Relaxed surfaces of Ac2HfS5 (Pnma)

Miller indices refer to the conventional cell with roughly a = 11.7 Å, b = 8.5 Å, c = 7.6 Å. A slab's termination, or an adsorbate's site, needn't be the most stable one. Unless it was free, the lattice is the bulk crystal's, which may come from another functional.

A (001) slab (16 Ac, 8 Hf and 40 S atoms), relaxed in r2SCAN with the first 26 atoms held:
64
Lattice="8.4512 0 0 0 11.747 0 0 0 29.8445" pbc="T T F"
S 6.338 3.631 12.072
S 2.113 0.083 12.503
Hf 2.113 5.974 12.509
Ac 4.252 9.757 12.512
Ac 8.424 9.757 12.512
Ac 0.027 1.99 13.544
Ac 4.199 1.99 13.544
Hf 6.338 5.773 13.546
S 6.338 11.664 13.552
S 2.113 8.116 13.983
S 6.338 8.257 14.143
S 0.272 5.094 14.366
S 3.954 5.094 14.366
S 0.272 10.967 15.479
S 3.954 10.967 15.479
S 6.338 2.384 15.701
S 2.113 2.242 15.861
S 6.338 5.79 16.293
Ac 0.027 7.864 16.301
Ac 4.199 7.864 16.301
Hf 6.338 11.646 16.299
Hf 2.113 0.101 17.335
Ac 4.252 3.883 17.333
Ac 8.424 3.883 17.333
S 2.113 5.957 17.341
S 6.338 9.505 17.773
S 7.204 10.039 7.266
S 6.29 2.167 7.978
S 3.883 10.872 8.016
S 2.175 2.113 8.327
S 6.32 5.816 8.439
S 2.14 5.869 8.57
Ac 4.283 7.984 8.701
Ac 8.363 7.852 8.767
Hf 6.213 11.596 8.822
Ac 8.4 3.602 9.453
Ac 4.284 3.782 9.507
Hf 2.386 0.168 9.791
S 2.049 9.351 10.281
S 8.257 0.563 10.413
S 6.293 9.411 10.419
S 4.586 0.828 10.734
S 4.329 6.631 11.527
S 8.313 6.622 11.583
S 2.092 3.579 11.748
S 2.133 9.453 18.096
S 4.364 0.748 18.261
S 8.348 0.757 18.317
S 8.091 6.702 19.111
S 6.384 3.538 19.426
S 4.42 6.436 19.432
S 2.177 3.477 19.564
Hf 1.839 6.042 20.054
Ac 8.393 9.655 20.338
Ac 4.276 9.475 20.392
Hf 6.463 5.723 21.022
Ac 4.313 1.978 21.078
Ac 8.394 2.111 21.143
S 2.086 11.742 21.274
S 6.356 11.689 21.406
S 2.051 7.987 21.517
S 0.343 4.999 21.828
S 6.387 8.041 21.866
S 5.473 4.165 22.579

A (011) slab (16 Ac, 8 Hf and 40 S atoms), relaxed in r2SCAN:
64
Lattice="11.3516 0 0 0 11.747 0 0 0 26.352" pbc="T T F"
Ac 1.473 2.088 8.117
Ac 7.149 3.785 8.117
S 9.81 2.348 8.315
S 4.134 3.525 8.315
S 6.721 0.808 8.373
S 1.045 5.065 8.373
S 5.684 6.441 9.108
S 0.008 11.179 9.108
S 8.815 5.937 9.234
S 3.139 11.683 9.234
Hf 8.901 0.279 9.612
Hf 3.225 5.595 9.612
S 2.84 8.098 9.634
S 8.515 9.523 9.634
Ac 11.093 7.86 9.801
Ac 5.418 9.761 9.801
Ac 4.732 1.878 10.811
Ac 10.408 3.996 10.811
S 1.699 2.413 10.983
S 7.375 3.46 10.983
Hf 6.974 5.966 11.308
Hf 1.298 11.655 11.308
S 6.983 0.061 11.477
S 1.307 5.812 11.477
S 10.099 0.916 11.699
S 4.423 4.958 11.699
S 9.288 6.632 12.302
S 5.997 8.112 12.325
S 0.321 9.508 12.325
S 3.612 10.988 12.302
Ac 2.908 7.908 12.714
Ac 8.584 9.713 12.714
Ac 7.827 2.034 13.638
Ac 2.151 3.839 13.638
S 4.739 2.239 14.027
S 10.414 3.635 14.027
S 1.448 0.759 14.05
S 7.123 5.115 14.05
S 0.637 6.789 14.653
S 6.312 10.831 14.653
S 3.753 5.935 14.875
S 9.429 11.686 14.875
Hf 3.761 0.092 15.044
Hf 9.437 5.782 15.044
S 9.036 8.287 15.369
S 3.361 9.334 15.369
Ac 6.004 7.751 15.541
Ac 0.328 9.869 15.541
Ac 10.994 1.986 16.551
Ac 5.318 3.887 16.551
S 7.896 2.224 16.718
S 2.22 3.649 16.718
Hf 1.835 6.152 16.74
Hf 7.511 11.468 16.74
S 1.92 0.064 17.118
S 7.596 5.81 17.118
S 5.052 0.568 17.244
S 10.728 5.306 17.244
S 4.015 6.682 17.979
S 0.925 8.222 18.037
S 6.601 9.399 18.037
S 9.691 10.939 17.979
Ac 9.263 7.962 18.235
Ac 3.587 9.659 18.235

A (110) slab (16 Ac, 8 Hf and 40 S atoms), relaxed in r2SCAN:
64
Lattice="7.5787 0 0 0 14.4712 0 0 0 29.0507" pbc="T T F"
S 4.698 0.602 8.145
S 6.461 7.982 8.075
S 6.396 3.859 8.156
S 4.884 11.442 8.459
S 1.043 13.4 8.672
Ac 3.551 3.164 8.887
Ac 0.114 10.552 8.891
S 4.155 5.959 9.366
Hf 6.765 5.998 9.513
Hf 3.492 13.364 9.464
Ac 7.115 1.452 9.821
Ac 4.195 8.868 9.932
S 1.257 7.799 10.373
S 0.991 4.25 10.586
S 2.521 11.301 10.837
S 2.443 0.793 10.955
S 4.944 3.131 11.415
S 5.202 13.663 11.407
S 6.551 10.314 11.553
S 6.156 6.763 11.832
Ac 3.257 5.596 12.197
Ac 0.557 12.906 12.324
Hf 0.541 8.578 12.738
S 3.261 8.533 12.766
Hf 4.31 1.164 12.916
S 7.065 1.183 12.863
Ac 7.119 4.099 13.317
Ac 4.261 11.306 13.351
S 2.464 2.953 13.83
S 2.83 13.901 14.145
S 1.107 6.552 14.183
S 1.322 10.512 14.292
S 6.257 8.894 14.759
S 4.749 5.506 14.905
S 6.471 12.855 14.868
S 5.114 1.982 15.22
Ac 0.46 0.837 15.734
Ac 3.318 8.1 15.7
Hf 3.268 3.771 16.134
S 0.514 3.752 16.188
Hf 7.038 10.828 16.313
S 4.318 10.874 16.285
Ac 7.022 6.5 16.726
Ac 4.321 13.811 16.854
S 1.423 12.643 17.219
S 1.028 9.093 17.497
S 2.635 1.805 17.636
S 2.376 5.744 17.643
S 5.136 4.143 18.096
S 5.058 8.105 18.214
S 6.587 0.686 18.465
S 6.321 11.608 18.677
Ac 3.383 10.538 19.119
Ac 0.464 3.484 19.23
Hf 0.814 13.409 19.538
Hf 4.087 6.042 19.587
S 3.424 13.447 19.685
Ac 4.027 1.772 20.164
Ac 7.464 8.854 20.16
S 6.536 6.007 20.378
S 2.694 7.965 20.592
S 1.183 1.077 20.894
S 2.881 4.334 20.906
S 1.117 11.425 20.975

A (101) slab (16 Ac, 8 Hf and 40 S atoms), relaxed in r2SCAN with the first 28 atoms held:
64
Lattice="8.4512 0 0 0 13.9796 0 0 0 29.5931" pbc="T T F"
S 2.113 3.538 12.393
S 6.338 3.57 12.604
Ac 0.027 1.392 12.951
Ac 4.199 1.392 12.951
S 0.272 11.996 13.076
S 3.954 11.996 13.076
S 4.497 6.316 13.921
S 8.18 6.316 13.921
Hf 6.338 12.122 14.133
Hf 2.113 5.301 14.242
S 6.338 9.523 14.211
S 2.113 9.317 14.268
S 2.113 0.348 15.035
S 6.338 0.554 14.977
Hf 6.338 4.57 15.004
Hf 2.113 11.729 15.113
S 0.272 3.555 15.325
S 3.954 3.555 15.325
S 4.497 11.855 16.17
S 8.18 11.855 16.17
Ac 4.252 8.479 16.295
Ac 8.424 8.479 16.295
S 2.113 6.301 16.642
S 6.338 6.333 16.853
Ac 4.252 0.929 17.162
Ac 8.424 0.929 17.162
S 6.338 3.096 17.321
S 2.113 10.225 17.411
S 2.113 13.777 7.986
S 2.113 4.261 8.737
Hf 2.113 1.817 9.306
S 4.497 1.977 9.957
S 8.18 1.977 9.957
Ac 0.063 12.579 10.018
Ac 4.163 12.579 10.018
S 6.338 10.513 10.244
S 2.113 10.428 10.307
S 6.338 6.98 10.632
Ac 0.005 4.896 10.728
Ac 4.22 4.896 10.728
S 2.113 0.209 11.326
S 2.113 6.859 11.574
S 6.338 13.62 11.833
Ac 4.261 8.974 12.009
Ac 8.416 8.974 12.009
S 6.338 9.683 17.976
S 2.113 2.689 18.428
Ac 4.277 4.865 18.575
Ac 8.4 4.865 18.575
S 2.113 13.295 18.705
S 6.338 13.25 18.763
S 0.282 7.85 19.303
S 3.943 7.85 19.303
Ac 4.251 11.1 19.432
Ac 8.426 11.1 19.432
Hf 6.338 7.971 19.929
S 4.488 2.122 20.268
S 8.189 2.122 20.268
Hf 2.113 0.945 20.456
S 6.338 5.561 20.538
Hf 6.338 0.39 20.891
S 6.338 9.914 21.34
S 0.096 13.298 21.586
S 4.129 13.298 21.586
